Relaxed crystal structures

ZnGa2Al3 (P-3m1), relaxed in PBEsol:
{"group": "P-3m1", "cell": {"a": 2.877, "c": 13.579}, "sites": [["Zn", "1a", 0, 0, 0], ["Ga", "2d", "1/3", "2/3", 0.1623], ["Al", "2d", "2/3", "1/3", 0.3314], ["Al", "1b", 0, 0, 0.5]]}

MgAg3Ga2 (Pmmn), relaxed in r2SCAN:
{"group": "Pmmn", "origin": 2, "cell": {"a": 4.754, "b": 8.829, "c": 4.897}, "sites": [["Ag", "2a", 0.25, 0.25, 0.093], ["Ag", "4e", 0.25, 0.5816, 0.0981], ["Mg", "2b", 0.25, 0.75, 0.5942], ["Ga", "4e", 0.25, 0.0832, 0.5964]]}

Ag3CdGa2 (P-62m), relaxed in r2SCAN:
{"group": "P-62m", "cell": {"a": 5.227, "c": 4.465}, "sites": [["Cd", "1a", 0, 0, 0], ["Ga", "2c", "1/3", "2/3", 0], ["Ag", "3g", 0.351, 0, 0.5]]}

Cu3ZnGa2 (R3m), relaxed in r2SCAN:
{"group": "R3m", "cell": {"a": 4.071, "c": 17.529}, "sites": [["Zn", "3a", 0, 0, 0.135], ["Ga", "3a", 0, 0, 0.2828], ["Cu", "3a", 0, 0, 0.4228], ["Cu", "3a", 0, 0, 0.5637], ["Ga", "3a", 0, 0, 0.7029], ["Cu", "3a", 0, 0, 0.847]]}
